Relaxed structures: Mo3Sn on amorphous Al2O3

The learned potential PET-MAD made the oxide and the electrode by melting and quenching. DFT then relaxed the atoms toward forces of 0.1 eV/Å.

A periodic stack of oxide and electrode (Al58Mo50O87Sn16), relaxed in r2SCAN:
211
Lattice="10.5 0 0 0 10.5 0 0 0 28.1401" pbc="T T T"
O 8.651 2.528 0.047
Al 2.777 9.248 0
O 0.482 6.693 0.309
Al 1.284 3.027 0.36
O 8.762 5.781 0.362
O 4.101 10.234 0.398
O 6.11 6.744 0.53
O 8.544 8.348 0.483
O 3.061 2.608 0.579
Al 8.268 10.189 0.559
Al 4.345 1.376 0.709
O 0.833 1.367 1.12
O 10.396 3.897 1.185
Al 4.79 5.751 1.195
O 1.688 9.078 1.309
Al 7.157 7.815 1.442
O 3.169 6.33 1.502
Al 10.12 5.623 1.627
O 8.964 0.728 1.832
Al 9.076 2.566 1.813
O 6.884 9.495 1.784
O 5.466 1.355 2.075
O 7.582 3.39 2.438
O 5.431 4.909 2.56
Al 0.141 0.767 2.671
O 0.749 6.226 2.886
O 6.945 7.002 3.008
Al 1.671 9.276 2.984
Al 6.108 10.433 2.98
Al 7.265 5.107 3.098
Al 2.449 6.394 3.093
Al 6.234 2.514 3.198
O 9.008 5.527 3.18
O 10.105 2.314 3.384
O 10.413 9.6 3.421
O 1.945 0.47 3.486
O 2.91 4.952 3.945
O 2.441 7.983 3.914
O 6.926 1.08 4.082
O 4.801 2.875 4.131
O 5.385 9.275 4.167
Al 4.709 4.68 4.291
Al 10.242 6.067 4.357
Al 6.073 7.606 4.396
O 6.689 4.514 4.676
O 4.85 6.435 4.862
Al 10.327 2.921 5.026
Al 10.174 9.295 5.137
Al 2.094 0.793 5.227
O 0.379 4.643 5.214
O 0.042 7.554 5.305
O 1.375 2.329 5.606
Al 2.193 4.595 5.577
Al 1.996 8.025 5.707
O 3.822 0.848 5.777
Al 7.51 1.119 5.778
O 8.727 2.562 5.76
O 7.071 7.691 5.826
O 1.309 9.734 5.802
Al 4.784 9.845 5.833
Al 4.631 2.479 5.851
O 8.772 10.087 5.865
Al 7.452 3.807 6.125
O 3.819 4.029 6.113
O 2.409 6.327 6.257
O 3.765 8.478 6.309
O 6.314 2.438 6.421
Al 4.146 6.712 6.496
O 6.346 10.297 6.537
Al 7.611 9.102 6.804
O 7.97 5.142 7.031
Al 7.116 6.577 7.342
O 5.377 6.305 7.651
O 7.798 8.023 8.146
Mo 4.921 5.504 9.572
Sn 2.823 9.511 9.647
Sn 9.279 0.596 9.708
Sn 2.532 3.944 9.805
Sn 6.335 1.022 10.043
Sn 8.841 4.812 10.156
Sn 0.698 7.689 10.215
Mo 7.547 8.384 10.229
Mo 6.074 3.69 10.916
Mo 3.352 6.759 10.936
Mo 3.621 1.428 10.998
Mo 5.306 9.125 11.159
Mo 0.297 2.749 11.358
Mo 6.428 6.464 11.436
Mo 0.512 10.464 11.751
Mo 9.107 7.332 11.864
Mo 8.252 2.251 11.956
Mo 1.028 5.253 12.041
Mo 3.906 4.416 12.218
Mo 7.771 10.063 12.238
Mo 3.258 9.792 12.564
Mo 5.295 1.642 12.822
Mo 2.258 2.26 12.941
Mo 8.553 4.885 12.87
Mo 4.547 7.162 13.068
Mo 1.444 7.69 13.125
Mo 6.094 4.541 13.439
Mo 9.916 1.098 13.746
Mo 5.664 9.561 13.812
Mo 9.684 8.964 13.937
Mo 10.381 3.587 14.06
Mo 7.332 7.374 14.118
Mo 2.346 5.191 14.264
Mo 1.479 10.155 14.403
Mo 10.123 6.359 14.472
Sn 7.6 2.544 14.613
Mo 4.235 3.161 14.897
Mo 3.773 0.567 15.067
Mo 3.354 8.255 15.171
Mo 7.87 10.31 15.154
Mo 1.585 2.193 15.602
Sn 5.129 6.063 15.563
Mo 8.11 5.148 15.741
Mo 1.049 7.653 16.102
Mo 10.316 10.331 16.338
Mo 5.932 1.048 16.367
Mo 0.553 4.63 16.407
Mo 8.497 8.004 16.434
Mo 5.915 8.902 16.485
Mo 6.125 3.698 16.717
Mo 2.97 4.924 16.91
Mo 9.151 2.701 16.959
Mo 2.544 10.134 17.058
Sn 3.764 2.354 17.733
Mo 9.444 5.976 17.746
Mo 3.748 7.617 17.678
Sn 6.537 6.571 18.048
Sn 8.084 0.129 18.078
Sn 0.893 1.38 18.392
Mo 1.654 6.315 18.498
Sn 10.289 8.559 18.633
Mo 7.728 4.08 18.831
Sn 5.032 10.087 18.843
Mo 6.415 2.145 18.991
Sn 0.009 3.804 19.364
Sn 2.421 9.101 19.817
Al 6.219 5.751 20.62
O 1.792 6.153 20.629
O 9.445 7.475 20.855
O 5.933 2.123 21.031
O 7.549 4.693 20.997
O 4.716 4.824 21.121
O 6.497 7.348 21.362
Al 3.23 5.725 21.549
Al 0.356 6.742 21.548
O 7.655 9.783 21.708
Al 6.436 0.486 21.75
Al 9.002 4.124 21.788
Al 8.157 8.137 21.82
Al 5.318 3.382 22.212
O 3.813 7.194 22.392
Al 5.273 8.183 22.402
O 4.967 9.945 22.406
O 10.235 5.246 22.453
O 1.037 7.639 22.906
O 2.473 5.138 23.047
O 4.05 2.371 23.076
O 8.689 3.066 23.074
O 6.446 1.303 23.346
O 5.826 4.448 23.513
O 8.735 7.68 23.505
Al 4.476 0.635 23.611
Al 0.873 4.91 23.783
Al 2.559 6.948 23.824
O 6.069 7.623 23.878
Al 7.803 2.094 24.148
O 2.634 0.752 24.229
Al 2.689 2.555 24.217
O 1.06 3.22 24.322
Al 5.59 5.929 24.338
Al 10.36 7.647 24.37
O 2.921 8.544 24.744
O 0.18 9.425 24.843
O 1.022 6.297 24.886
Al 7.607 7.71 24.926
O 3.989 6.279 25.02
O 9.251 1.372 25.06
Al 1.88 9.904 25.082
O 5 0.498 25.353
O 7.635 9.499 25.374
O 6.886 2.461 25.636
Al 10.334 2.735 25.552
Al 9.253 10.178 25.626
Al 5.169 2.203 25.73
O 3.645 3.093 25.657
O 6.787 6.198 25.694
O 9.233 7.487 25.946
Al 3.996 7.774 25.935
O 9.585 4.179 26.072
Al 6.179 9.999 26.299
O 5.403 8.506 26.535
O 0.822 2.174 26.91
O 1.879 10.147 26.866
Al 6.283 5.651 27.248
Al 7.052 2.319 27.444
Al 3.588 3.686 27.366
O 2.943 7.637 27.356
O 9.621 10.305 27.37
O 5.19 2.319 27.538
O 7.016 0.451 27.587
O 7.043 4.16 27.554
Al 8.816 4.227 27.596
Al 9.492 7.217 27.641
Al 0.636 0.593 27.701
O 2.038 4.561 27.68
O 4.615 5.081 27.695
Al 2.129 6.27 28.098

A periodic stack of oxide and electrode (Al58Mo50O87Sn16), relaxed in r2SCAN:
211
Lattice="10.5 0 0 0 10.5 0 0 0 28.2087" pbc="T T T"
O 9.582 1.143 0.063
O 2.026 1.929 0.348
O 6.783 2.625 0.286
O 6.425 7.691 0.583
O 1.843 9.972 0.683
Al 1.813 8.113 0.763
Al 7.913 1.379 0.875
Al 10.475 10.117 0.967
O 4.777 3.784 1.142
O 3.72 8.245 1.083
Al 6.595 4.293 1.187
O 10.459 3.299 1.292
Al 1.084 4.766 1.305
O 1.937 6.458 1.471
O 0.198 8.426 1.695
Al 2.103 0.939 1.767
O 10.017 5.54 1.93
Al 6.759 7.386 2.325
O 8.301 0.808 2.443
O 6.327 5.691 2.372
O 0.514 0.609 2.476
O 7.649 3.684 2.465
Al 9.368 3.984 2.522
Al 3.841 3.39 2.593
O 2.355 4.359 2.678
Al 10.09 7.113 2.677
Al 4.049 8.506 2.809
O 3.364 1.644 2.857
Al 2.354 6.072 3.127
O 8.37 7.509 3.076
O 5.779 8.664 3.14
Al 9.649 1.167 3.454
O 3.768 6.944 3.63
O 9.81 2.904 3.876
Al 6.799 4.584 3.925
O 0.885 6.686 3.875
O 3.243 9.699 3.884
O 4.962 3.753 3.957
O 8.643 5.245 4.389
Al 3.633 0.94 4.535
O 5.531 0.635 4.835
Al 8.051 6.917 4.83
Al 5.96 9.378 4.823
O 6.383 6.195 4.914
O 9.533 0.225 4.98
O 2.581 2.774 5.212
O 7.332 3.342 5.205
Al 4.694 6.653 5.196
Al 9.23 3.828 5.332
O 7.481 8.709 5.332
Al 4.024 3.761 5.509
O 9.597 7.477 5.634
Al 0.7 6.64 5.659
O 4.696 8.387 5.685
Al 3.015 9.071 5.676
Al 6.359 1.994 5.823
Al 9.117 9.157 5.788
O 0.49 4.85 5.928
O 3.774 5.397 5.904
O 1.847 7.906 6.061
O 3.116 0.29 6.183
O 10.076 2.597 6.424
Al 1.25 3.264 6.374
O 4.797 2.508 6.549
Al 9.329 1.05 6.599
O 7.636 1.436 6.891
O 9.441 9.926 7.316
Al 3.467 1.52 7.541
O 1.997 2.521 7.795
Sn 5.862 9.948 8.657
Sn 9.047 5.674 8.835
Mo 7.651 1.773 8.954
Sn 1.313 6.66 9.208
Mo 8.622 9.894 9.221
Sn 3.769 4.719 9.314
Mo 6.702 4.277 9.61
Sn 1.292 9.582 9.673
Mo 5.213 2.31 9.806
Mo 1.983 2.147 10.079
Mo 3.787 0.239 10.299
Mo 8.968 3.208 10.633
Mo 9.952 0.827 10.704
Mo 9.372 8.022 10.87
Mo 6.768 8.397 10.919
Mo 6.717 0.678 11.208
Mo 0.221 5.087 11.302
Sn 3.868 7.74 11.252
Mo 7.718 5.828 11.371
Mo 5.175 5.123 11.699
Mo 2.676 4.169 11.951
Mo 4.131 2.047 12.241
Mo 1.271 7.251 12.162
Mo 2.177 10.425 12.274
Mo 6.738 3.217 12.365
Mo 1.091 2.463 12.762
Mo 10.415 9.584 12.816
Mo 4.955 9.912 12.754
Sn 8.926 1.494 13.129
Mo 7.841 9.276 13.104
Mo 9.157 4.239 13.229
Mo 9.056 6.856 13.241
Mo 5.86 7.553 13.367
Mo 3.666 5.989 13.954
Mo 6.254 1.154 14.051
Mo 0.94 5.404 14.08
Mo 2.778 8.438 14.112
Mo 6.819 5.405 14.217
Mo 4.874 3.706 14.347
Mo 3.392 0.843 14.574
Mo 0.799 0.408 14.879
Mo 2.415 3.32 14.947
Mo 10.422 8.057 14.985
Mo 7.769 2.958 15.318
Mo 10.358 2.817 15.405
Mo 5.746 9.543 15.389
Mo 8.557 10.4 15.352
Mo 7.786 7.472 15.683
Mo 9.375 5.366 15.839
Mo 4.92 7.144 15.97
Mo 1.949 6.367 16.185
Mo 4.963 1.902 16.346
Mo 2.103 9.096 16.478
Mo 6.551 4.658 16.671
Mo 4.073 4.977 16.869
Mo 7.299 1.213 17.156
Sn 2.251 1.429 17.343
Mo 4.431 10.06 17.385
Sn 1.186 4.097 17.743
Sn 10.141 10.347 17.674
Sn 10.491 7.33 17.887
Sn 6.862 8.934 17.988
Sn 8.883 3.333 18.095
Sn 3.546 7.456 18.419
Sn 7.953 6.323 18.628
Sn 5.473 3.079 18.747
O 4.254 1.971 21.124
O 7.381 8.71 21.203
Al 2.947 0.73 21.346
O 7.211 1.157 21.303
O 1.786 9.994 21.26
O 9.618 0.814 21.605
O 9.694 3.586 21.571
O 4.436 4.587 21.601
O 1.926 2.198 21.76
Al 8.605 2.259 21.799
Al 8.238 10.089 21.809
Al 5.572 1.113 21.94
Al 3.382 3.304 22.034
O 4.402 10.22 21.966
Al 7.051 7.386 22.227
Al 0.376 10.234 22.175
Al 0.717 3.375 22.339
O 5.21 7.366 22.313
O 9.713 8.975 22.536
O 1.968 4.601 22.635
O 6.999 5.54 22.586
Al 5.194 5.629 22.654
Al 4.34 8.768 22.924
O 8.051 2.776 23.472
O 5.76 1.666 23.575
O 7.871 10.346 23.564
Al 7.903 4.539 23.778
O 0.772 0.171 23.927
O 3.619 3.116 23.887
O 7.636 7.683 23.872
O 2.898 8.753 23.998
O 0.388 2.96 24.088
Al 2.901 4.705 24.122
Al 8.917 8.922 24.144
O 4.46 5.598 24.333
Al 7.397 1.323 24.446
O 5.273 9.129 24.407
O 9.306 5.149 24.685
Al 1.402 9.251 24.778
Al 0.129 1.459 24.96
Al 4.752 2.191 24.959
O 10.419 8.355 25.088
Al 0.213 4.285 25.231
Al 6.601 8.302 25.159
O 6.976 4.636 25.341
O 1.775 5.169 25.407
Al 3.854 9.621 25.423
O 3.692 0.901 25.543
O 8.999 1.062 25.527
O 6.273 1.323 25.892
Al 5.332 5.289 25.913
O 7.961 9.131 25.89
O 6.188 6.974 26.284
O 2.237 9.661 26.284
O 1.082 1.708 26.393
O 4.755 3.575 26.362
Al 8.451 4.849 26.425
O 9.837 3.743 26.716
Al 10.24 7.829 26.768
O 4.917 9.207 26.893
Al 8.7 10.453 26.927
O 8.987 6.605 26.977
Al 2.559 0.867 27.085
Al 2.269 5.782 27.059
O 4 6.25 27.137
Al 5.752 0.263 27.209
O 1.332 7.3 27.366
Al 7.379 6.846 27.603
O 9.868 9.294 27.652
Al 0.416 2.646 27.88
Al 5.067 2.764 27.924
O 1.608 4.431 27.899
O 7.253 5.114 27.923
Al 4.78 7.732 27.899
O 4.406 1.137 27.972
O 7.272 0.052 28.056

A periodic stack of oxide and electrode (Al58Mo50O87Sn16), relaxed in r2SCAN:
211
Lattice="10.5 0 0 0 10.5 0 0 0 28.5781" pbc="T T T"
O 8.646 8.825 0.222
O 6.42 0.49 0.395
O 0.87 1.055 0.376
O 8.521 2.271 0.54
O 6.05 7.86 0.556
Al 6.735 6.292 0.829
Al 6.957 9.309 0.811
Al 9.687 7.562 0.931
Al 10.052 1.804 1.236
Al 2.375 1.795 1.408
O 5.189 5.434 1.419
Al 3.603 6.389 1.37
Al 2.167 9.085 1.633
O 8.286 6.746 1.742
Al 7.355 1.328 1.828
O 0.664 8.018 1.884
O 3.372 3.18 2.039
O 6.224 2.635 2.085
O 2.486 0.224 2.337
O 2.293 5.596 2.34
O 3.454 7.99 2.289
O 0.825 2.493 2.381
Al 5.058 3.853 2.42
O 7.123 10.041 2.488
O 9.097 1.214 2.641
Al 1.162 6.714 3.141
Al 2.59 4.03 3.434
Al 8.39 6.363 3.442
O 10.127 5.942 3.571
Al 10.335 1.787 3.752
O 4.293 4.599 3.88
O 7.368 5.026 3.852
Al 2.472 0.636 4.08
Al 3.756 8.164 4.123
Al 7.022 9.354 4.103
O 8.239 7.979 4.236
O 5.613 8.303 4.307
O 2.786 2.35 4.403
O 1.841 7.771 4.373
O 0.751 0.483 4.569
O 9.806 3.094 4.724
O 1.567 4.801 4.736
O 3.5 9.87 4.697
Al 10.287 4.802 5.014
O 7.056 0.098 5.457
O 5.509 2.801 5.468
Al 4.485 5.242 5.497
O 3.976 6.941 5.482
Al 7.392 4.723 5.581
O 8.905 5.805 5.831
Al 3.834 2.565 5.856
Al 8.72 7.61 5.924
Al 5.631 7.577 6.008
Al 1.364 7.845 6.102
O 10.17 8.567 6.118
Al 6.72 1.789 6.161
O 6.049 5.735 6.162
Al 0.33 10.262 6.208
O 7.897 3.162 6.399
Al 9.636 2.703 6.546
O 3.443 4.198 6.524
Al 3.537 10.027 6.515
Al 1.797 4.827 6.597
O 7.249 8.156 6.7
O 1.874 9.437 6.722
O 9.905 1.041 6.846
O 3.438 1.196 6.764
O 0.266 4.009 6.812
O 4.955 9.058 6.892
O 1.484 6.439 7.008
Al 6.6 9.812 7.254
O 6.297 1.046 7.691
Sn 2.892 0.496 9.738
Mo 5.54 1.527 9.675
Sn 5.322 9.207 9.82
Sn 8.428 2.065 9.948
Mo 8.227 9.707 10.056
Sn 0.527 7.396 10.279
Sn 2.879 5.847 10.462
Mo 0.374 10.159 10.608
Sn 0.444 2.899 10.949
Mo 3.76 3.067 10.86
Mo 6.123 3.125 11.617
Sn 7.491 5.66 11.568
Mo 7.037 0.357 11.858
Mo 8.838 8.211 11.939
Mo 3.415 8.503 11.967
Mo 4.534 0.571 12.138
Mo 6.265 8.239 12.121
Mo 2.02 1.092 12.517
Mo 4.788 5.665 12.469
Mo 9.473 0.69 12.592
Mo 10.242 5.648 12.691
Mo 0.644 8.966 12.726
Mo 8.453 3.204 12.807
Mo 2.03 4.171 12.756
Mo 4.216 2.762 13.474
Mo 2.058 6.798 13.471
Mo 0.164 2.913 13.907
Mo 7.288 6.847 14.148
Mo 6.546 1.705 14.206
Mo 6.214 4.491 14.317
Mo 5.685 9.598 14.259
Mo 3.038 9.749 14.258
Mo 8.244 9.602 14.36
Mo 4.625 7.246 14.477
Mo 0.592 0.151 14.801
Sn 9.942 7.45 14.845
Mo 3.303 5.068 14.943
Mo 2.36 2.337 15.165
Mo 8.639 4.59 15.233
Mo 8.864 1.607 15.331
Mo 0.736 4.995 15.435
Mo 4.504 0.969 15.965
Mo 1.957 7.695 16.158
Mo 4.748 3.526 16.344
Mo 7.126 7.831 16.443
Mo 4.583 8.79 16.586
Mo 0.398 2.183 16.726
Mo 7.052 2.684 16.665
Mo 9.84 9.646 16.749
Mo 6.955 10.431 16.776
Mo 4.57 6.037 16.95
Mo 2.178 10.376 16.944
Mo 7.162 5.333 17.253
Mo 10.078 6.944 17.614
Mo 2.09 5.18 17.677
Sn 9.751 4.295 18.126
Sn 2.807 2.338 18.179
Sn 8.859 1.304 18.385
Mo 3.006 7.953 18.449
Sn 4.723 0.063 18.821
Sn 8.192 8.787 18.968
Sn 5.149 4.15 19.121
Sn 5.66 7.38 19.115
Sn 0.732 9.205 19.08
Mo 0.568 6.497 19.716
Mo 3.088 6.059 19.908
O 8.999 1.28 20.577
Al 8.522 10.145 21.336
O 9.753 6.4 21.539
Al 8.192 2.316 21.743
O 10.241 9.646 21.726
O 2.699 10.057 21.847
O 3.228 6.728 21.931
O 7.02 3.598 21.985
O 6.907 6.177 21.976
O 4.861 1.57 22.142
O 1.403 1.944 22.143
O 5.304 8.953 22.139
O 9.424 3.576 22.238
Al 8.341 5.204 22.194
Al 3.503 8.537 22.237
Al 1.11 0.101 22.262
O 7.418 0.737 22.333
Al 9.794 7.993 22.356
Al 3.17 1.966 22.48
O 3.732 3.759 22.537
Al 6.604 7.754 22.525
O 8.129 8.652 22.472
Al 5.775 0.135 22.659
Al 5.473 3.209 22.682
Al 0.496 3.298 22.959
Al 3.025 5.335 23.086
O 1.233 4.93 23.279
O 0.337 7.707 23.834
O 8.762 5.782 23.928
O 3.174 8.385 23.989
O 0.885 10.343 23.983
O 3.07 1.563 24.214
Al 0.045 5.998 24.195
O 6.179 7.519 24.3
O 5.425 0.025 24.363
O 5.742 2.804 24.409
O 3.86 5.744 24.544
O 0.444 2.693 24.617
Al 4.405 7.348 24.817
Al 1.565 8.8 24.841
Al 1.551 1.106 25.027
Al 7.453 6.457 25.029
Al 4.609 1.526 25.095
O 6.606 5.191 25.785
Al 5.667 3.799 25.905
O 0.202 5.433 25.871
Al 5.689 9.697 25.933
O 2.187 10.105 26.034
O 4.061 3.105 26.171
Al 0.381 3.546 26.225
O 1.833 7.522 26.212
O 8.532 7.129 26.321
O 4.549 8.322 26.332
O 7.262 9.541 26.501
O 4.918 0.639 26.633
O 1.392 1.908 26.66
O 10.254 9.707 26.844
O 9.288 3.807 27.009
Al 8.748 8.883 26.969
Al 9.153 5.663 27.184
Al 2.783 2.88 27.286
Al 1.442 6.096 27.282
Al 3.042 8.272 27.292
O 6.311 2.913 27.414
O 1.722 4.282 27.381
Al 1.169 10.495 27.494
Al 7.869 3.463 28.028
Al 5.312 1.525 28.08
O 7.716 5.218 28.344
O 10.38 6.45 28.263
O 2.926 6.724 28.321
O 3.537 1.868 28.535
O 2.305 9.371 28.484

A periodic stack of oxide and electrode (Al58Mo50O87Sn16), relaxed in r2SCAN:
211
Lattice="10.5 0 0 0 10.5 0 0 0 27.6559" pbc="T T T"
O 7.824 3.13 0.159
O 8.773 5.783 0.151
O 8.104 0.348 0.284
Al 4.716 5.134 0.468
O 5.169 3.354 0.709
Al 7.504 6.972 0.709
O 5.748 6.482 0.821
O 3.093 5.293 1.14
O 4.351 0.762 1.227
O 3.553 8.508 1.305
Al 0.565 2.212 1.402
O 0.57 6.604 1.402
Al 2.736 10.243 1.367
O 1.172 3.818 1.477
Al 6.762 3.148 1.588
Al 1.993 7.688 1.745
O 6.956 8.473 1.654
Al 5.225 7.991 1.942
Al 8.436 0.596 1.956
O 1.996 1.309 2.018
O 6.886 1.469 2.396
O 1.392 9.263 2.372
O 9.725 1.758 2.512
O 8.224 6.561 2.458
Al 1.977 5.022 2.558
Al 5.313 0.692 2.698
O 9.105 9.683 2.698
O 6.698 4.315 2.813
Al 9.954 6.257 2.761
Al 8.099 8.291 3.043
O 5.266 9.507 3.146
O 2.494 6.754 3.151
Al 2.705 2.198 3.374
O 5.207 6.845 3.473
O 3.041 3.931 3.579
O 0.466 5.129 3.69
Al 0.239 9.21 3.822
O 4.286 1.557 3.87
O 9.766 7.654 3.943
Al 6.479 5.564 3.973
Al 10.124 1.577 4.241
Al 3.654 6.978 4.444
O 1.358 1.903 4.471
O 7.354 8.28 4.683
Al 5.783 9.104 4.801
O 10.028 10.462 4.909
O 8.855 2.326 5.209
Al 3.794 4.319 5.199
O 1.396 8.749 5.221
O 5.423 4.903 5.305
O 7.751 5.707 5.346
O 6.031 0.267 5.415
Al 0.991 5.234 5.399
O 4.208 8.414 5.382
O 2.77 5.743 5.485
Al 8.798 7.203 5.532
Al 4.648 1.525 5.695
Al 7.387 1.411 5.899
O 3.462 2.887 6.109
O 10.451 6.412 6.122
Al 2.839 9.287 6.145
O 3.151 0.513 6.222
Al 1.863 2.029 6.224
O 6.157 2.611 6.188
O 0.819 3.715 6.254
Al 6.889 4.348 6.514
O 9.388 8.557 6.642
Al 9.793 2.911 6.739
Al 0.637 7.914 6.786
Al 9.815 10.381 6.77
O 0.337 1.41 6.967
O 8.247 0.609 7.145
O 8.439 3.733 7.431
O 2.266 8.315 7.485
Sn 6.575 8.351 9.046
Sn 6.267 4.948 9.13
Mo 9.464 8.708 9.08
Sn 10.454 5.922 9.3
Sn 7.99 0.997 9.357
Mo 1.379 8.591 9.363
Mo 5.207 2.239 9.554
Mo 9.067 3.548 9.803
Sn 3.303 4.335 9.819
Sn 2.784 0.607 10.04
Sn 3.979 7.871 10.373
Mo 10.497 0.134 10.496
Mo 5.702 0.034 10.716
Mo 0.966 3.266 10.845
Mo 7.929 6.498 10.777
Mo 6.871 3.041 11.168
Mo 1.91 6.232 11.387
Mo 8.141 9.449 11.373
Mo 10.158 7.809 11.467
Mo 5.094 5.362 11.786
Mo 4.235 2.317 11.881
Mo 1.911 9.047 12.003
Mo 6.18 7.812 12.131
Mo 10.289 5.168 12.241
Sn 9.438 2.146 12.364
Mo 1.588 1.322 12.616
Mo 4.027 10.208 12.839
Mo 2.698 4.302 12.879
Sn 7.633 4.953 12.99
Sn 6.606 0.986 13.137
Mo 10.117 9.844 13.334
Mo 8.473 7.667 13.614
Sn 3.709 7.412 13.653
Mo 5.41 3.609 13.947
Mo 0.953 6.82 13.997
Mo 0.722 3.671 14.405
Mo 1.872 9.822 14.541
Mo 6.1 9.08 14.625
Sn 3.172 2.01 14.839
Mo 5.999 6.148 14.782
Mo 8.271 2.784 14.869
Mo 9.14 5.713 15.175
Mo 8.376 10.365 15.175
Mo 3.202 5.117 15.358
Mo 0.102 1.181 15.51
Mo 5.963 1.732 15.71
Mo 10.402 8.386 15.813
Mo 4.081 9.797 15.826
Mo 2.572 7.736 16.372
Mo 7.735 7.697 16.38
Mo 7.246 4.56 16.468
Mo 0.835 5.748 16.706
Mo 4.859 3.995 16.823
Mo 5.146 7.104 16.834
Mo 9.824 3.667 16.953
Mo 1.707 3.038 17.091
Mo 6.41 9.818 17.205
Mo 1.652 10.357 17.332
Mo 9.317 9.712 17.591
Sn 7.961 1.716 17.661
Sn 4.109 1.386 17.865
Mo 9.384 6.601 17.959
Sn 3.037 5.507 18.361
Mo 0.155 1.377 18.477
Mo 1.197 8.175 18.488
Sn 4.024 8.996 18.73
O 9.093 6.02 19.894
O 0.013 0.874 20.544
Al 10.105 7.353 20.666
O 1.177 8.43 20.889
O 2.845 0.454 21.036
Al 8.791 4.713 20.978
Al 1.252 10.221 21.033
O 7.665 1.77 21.161
O 7.06 4.368 21.174
O 9.995 3.469 21.325
Al 9.336 1.771 21.477
O 0.761 6.074 21.505
O 4.725 2.997 21.614
O 9.017 8.29 21.616
Al 3.322 1.923 21.763
Al 6.466 2.791 21.818
O 2.356 3.419 22.082
Al 0.871 4.381 22.091
O 6.231 7.369 22.128
Al 6.907 5.739 22.325
Al 1.896 7.273 22.318
O 8.666 5.594 22.559
O 3.275 6.011 22.626
O 3.399 8.414 22.576
Al 7.651 8.443 22.636
Al 3.919 4.333 22.666
O 1.264 10.401 22.886
Al 4.656 7.182 23.035
O 9.327 1.257 23.22
O 5.543 5.133 23.203
O 7.013 9.907 23.224
Al 3.008 10.013 23.193
O 3.809 1.084 23.326
O 6.435 2.18 23.597
O 0.384 4.73 23.721
Al 7.647 0.852 23.849
O 0.767 7.562 23.815
Al 9.729 6.346 23.871
Al 0.31 0.811 24.053
O 8.104 7.452 24.1
Al 4.81 2.07 24.39
O 4.117 3.673 24.359
O 5.213 7.026 24.767
O 2.933 9.402 24.924
O 0.977 2.206 24.976
Al 5.025 5.151 25.093
Al 0.164 3.866 25.22
Al 1.217 8.64 25.264
Al 6.95 7.089 25.385
O 9.446 5.718 25.518
O 0.482 10.286 25.468
O 7.861 0.632 25.608
O 9.081 3.186 25.732
O 6.726 5.287 25.849
O 4.587 1.339 25.989
Al 3.977 10.067 26.207
Al 1.343 1.186 26.478
Al 8.248 4.577 26.538
O 3.979 4.973 26.543
O 0.92 4.765 26.604
O 0.865 7.682 26.653
O 5.506 9.508 26.684
Al 8.673 1.771 26.849
O 7.602 7.998 26.779
Al 7.209 9.799 26.775
Al 10.428 6.262 27.043
O 2.563 2.553 27.227
O 2.515 10.47 27.249
O 10.448 1.622 27.525
Al 2.314 4.292 27.497
Al 4.207 2.027 27.605
